Relaxed structures from a DFT study of the reaction H2* → 2 H* on Ru(10-15) precovered with 5.9 C2H5 per nm²

They can include metastable forms and reference structures, such as a clean host or a free molecule. Learned potentials proposed many of the starting structures, and made any amorphous part.

A slab (C16H40Ru80), relaxed in rev-vdW-DF2 with the first 40 atoms held:
136
Lattice="12.5651 0 0 -1.1695 10.7792 0 0 0 25" pbc="T T F"
Ru 6.883 0.747 6
Ru 6.591 3.442 6
Ru 6.299 6.136 6
Ru 6.006 8.831 6
Ru 0.308 0.034 6.134
Ru 0.016 2.728 6.134
Ru -0.276 5.423 6.134
Ru -0.569 8.118 6.134
Ru 4.544 1.856 6.803
Ru 4.252 4.551 6.803
Ru 3.96 7.246 6.803
Ru 3.667 9.941 6.803
Ru 10.535 1.143 6.937
Ru 10.242 3.838 6.937
Ru 9.95 6.533 6.937
Ru 9.657 9.227 6.937
Ru 2.498 0.271 7.607
Ru 2.205 2.966 7.607
Ru 1.913 5.661 7.607
Ru 1.621 8.355 7.607
Ru 8.196 2.252 7.741
Ru 7.903 4.947 7.741
Ru 7.611 7.642 7.741
Ru 7.318 10.337 7.741
Ru 0.159 1.381 8.411
Ru -0.134 4.075 8.411
Ru -0.426 6.77 8.411
Ru -0.718 9.465 8.411
Ru 6.149 0.667 8.544
Ru 5.857 3.362 8.544
Ru 5.564 6.057 8.544
Ru 5.272 8.752 8.544
Ru 10.385 2.49 9.214
Ru 10.092 5.185 9.214
Ru 9.8 7.88 9.214
Ru 9.508 10.574 9.214
Ru 3.81 1.777 9.348
Ru 3.518 4.471 9.348
Ru 3.225 7.166 9.348
Ru 2.933 9.861 9.348
Ru 8.34 0.908 10.02
Ru 8.051 3.595 10.007
Ru 7.774 6.301 10.018
Ru 7.47 8.993 10.014
Ru 1.771 0.199 10.112
Ru 1.47 2.882 10.122
Ru 1.179 5.577 10.118
Ru 0.892 8.268 10.112
Ru 5.988 2.008 10.802
Ru 5.694 4.704 10.78
Ru 5.436 7.414 10.757
Ru 5.117 10.096 10.797
Ru 11.962 1.31 10.905
Ru 11.393 6.676 10.949
Ru 11.095 9.391 10.936
Ru 11.665 4.013 10.972
Ru 3.62 3.12 11.602
Ru 3.348 5.778 11.616
Ru 3.056 8.523 11.617
Ru 3.949 0.407 11.654
Ru 9.646 2.404 11.707
Ru 9.334 5.109 11.705
Ru 9.055 7.814 11.712
Ru 8.747 10.493 11.723
Ru 1.551 1.513 12.319
Ru 1.023 6.948 12.306
Ru 0.745 9.619 12.291
Ru 1.251 4.199 12.371
Ru 7.555 0.807 12.468
Ru 7.287 3.489 12.46
Ru 6.971 6.211 12.488
Ru 6.689 8.914 12.46
Ru 11.88 2.518 13.142
Ru 11.339 8.075 13.096
Ru 11.047 10.659 13.137
Ru 11.67 5.426 13.222
Ru 4.655 7.338 13.174
Ru 5.228 1.918 13.337
Ru 5.074 4.678 13.277
Ru 4.498 10.029 13.442
H 1.643 4.37 14.226
H 3.467 4.227 14.434
H 7.374 6.141 14.382
H 8.059 3.617 14.454
H 3.423 2.523 14.634
C 0.716 4.961 14.598
H 9.802 4.832 14.689
C 6.623 5.308 14.682
H 1.737 6.919 14.668
H 9.02 1.585 14.806
C 4.118 3.379 14.807
H 9.335 7.436 14.787
C -0.951 9.654 14.936
H 10.026 0.153 14.993
H 6.081 1.714 14.974
C 10.524 5.589 15.031
H 4.37 7.312 14.989
H -0.872 8.509 14.972
H 1.225 9.861 14.974
C 5.911 0.571 15.135
C 11.13 2.057 15.066
C 4.607 8.469 15.066
C 7.465 4.164 15.237
C 9.903 1.193 15.338
H 0.301 4.234 15.315
C 1.295 6.164 15.35
H 6.952 0.342 15.425
H 10.94 3.087 15.416
H 6.089 5.825 15.495
H 6.751 8.375 15.486
H 12.011 1.682 15.623
C 9.79 6.809 15.577
H 3.66 8.761 15.554
H 10.736 9.853 15.579
C 0.347 10.139 15.585
H 1.526 0.458 15.676
H 6.848 3.414 15.741
H 11.118 5.144 15.846
H 0.509 6.668 15.932
H 8.226 4.51 15.959
H 2.099 5.858 16.047
C 5.802 8.528 16.023
H 3.937 0.73 16.076
H 10.45 7.448 16.18
C 4.964 0.438 16.331
C 4.369 3.611 16.295
H 8.966 6.501 16.252
H 9.666 1.166 16.42
H 4.583 4.671 16.494
H 5.868 9.492 16.546
H 0.49 9.711 16.596
H 5.196 3.031 16.717
H 3.753 10.189 16.71
H 5.731 7.748 16.803
H 3.469 3.344 16.878
H 5.293 1.061 17.178
